Relaxed crystal structures

CaMgBi (I4/mmm), relaxed in r2SCAN+rVV10:
{"group": "I4/mmm", "cell": {"a": 4.522, "c": 16.34}, "sites": [["Ca", "4e", 0, 0, 0.1662], ["Mg", "4c", 0, 0.5, 0], ["Bi", "4e", 0, 0, 0.3662]]}

NaTiBi (I4/mmm), relaxed in r2SCAN+rVV10:
{"group": "I4/mmm", "cell": {"a": 4.31, "c": 16.375}, "sites": [["Na", "4e", 0, 0, 0.1777], ["Ti", "4c", 0, 0.5, 0], ["Bi", "4e", 0, 0, 0.3774]]}

KZrBi (I4/mmm), relaxed in r2SCAN+rVV10:
{"group": "I4/mmm", "cell": {"a": 4.559, "c": 18.461}, "sites": [["K", "4e", 0, 0, 0.1829], ["Zr", "4c", 0, 0.5, 0], ["Bi", "4e", 0, 0, 0.3878]]}

ZrSiBi (I4/mmm), relaxed in r2SCAN+rVV10:
{"group": "I4/mmm", "cell": {"a": 3.875, "c": 17.13}, "sites": [["Zr", "4e", 0, 0, 0.1122], ["Si", "4c", 0, 0.5, 0], ["Bi", "4e", 0, 0, 0.3088]]}

BaZrBi (I4/mmm), relaxed in r2SCAN+rVV10:
{"group": "I4/mmm", "cell": {"a": 4.593, "c": 19.128}, "sites": [["Ba", "4e", 0, 0, 0.1737], ["Zr", "4c", 0, 0.5, 0], ["Bi", "4e", 0, 0, 0.3893]]}

BaZrPb (I4/mmm), no spin, relaxed in r2SCAN+rVV10:
{"group": "I4/mmm", "cell": {"a": 4.637, "c": 18.612}, "sites": [["Ba", "4e", 0, 0, 0.1745], ["Zr", "4c", 0, 0.5, 0], ["Pb", "4e", 0, 0, 0.3882]]}

BaNbBi (I4/mmm), relaxed in r2SCAN+rVV10:
{"group": "I4/mmm", "cell": {"a": 4.242, "c": 23.09}, "sites": [["Ba", "4e", 0, 0, 0.1581], ["Nb", "4c", 0, 0.5, 0], ["Bi", "4e", 0, 0, 0.4107]]}

BaHfBi (I4/mmm), relaxed in r2SCAN+rVV10:
{"group": "I4/mmm", "cell": {"a": 4.443, "c": 22.111}, "sites": [["Ba", "4e", 0, 0, 0.1613], ["Hf", "4c", 0, 0.5, 0], ["Bi", "4e", 0, 0, 0.4054]]}

NaRhBi (I4/mmm), relaxed in r2SCAN+rVV10:
{"group": "I4/mmm", "cell": {"a": 4.307, "c": 14.435}, "sites": [["Na", "4e", 0, 0, 0.1513], ["Rh", "4c", 0, 0.5, 0], ["Bi", "4e", 0, 0, 0.3823]]}

NaIrBi (I4/mmm), relaxed in r2SCAN+rVV10:
{"group": "I4/mmm", "cell": {"a": 4.293, "c": 14.378}, "sites": [["Na", "4e", 0, 0, 0.1483], ["Ir", "4c", 0, 0.5, 0], ["Bi", "4e", 0, 0, 0.3794]]}

KPtBi (I4/mmm), relaxed in r2SCAN+rVV10:
{"group": "I4/mmm", "cell": {"a": 4.704, "c": 15.536}, "sites": [["K", "4e", 0, 0, 0.1536], ["Pt", "4c", 0, 0.5, 0], ["Bi", "4e", 0, 0, 0.3993]]}

NaScBi (I4/mmm), relaxed in r2SCAN+rVV10:
{"group": "I4/mmm", "cell": {"a": 4.561, "c": 16.513}, "sites": [["Na", "4e", 0, 0, 0.1803], ["Sc", "4c", 0, 0.5, 0], ["Bi", "4e", 0, 0, 0.3759]]}
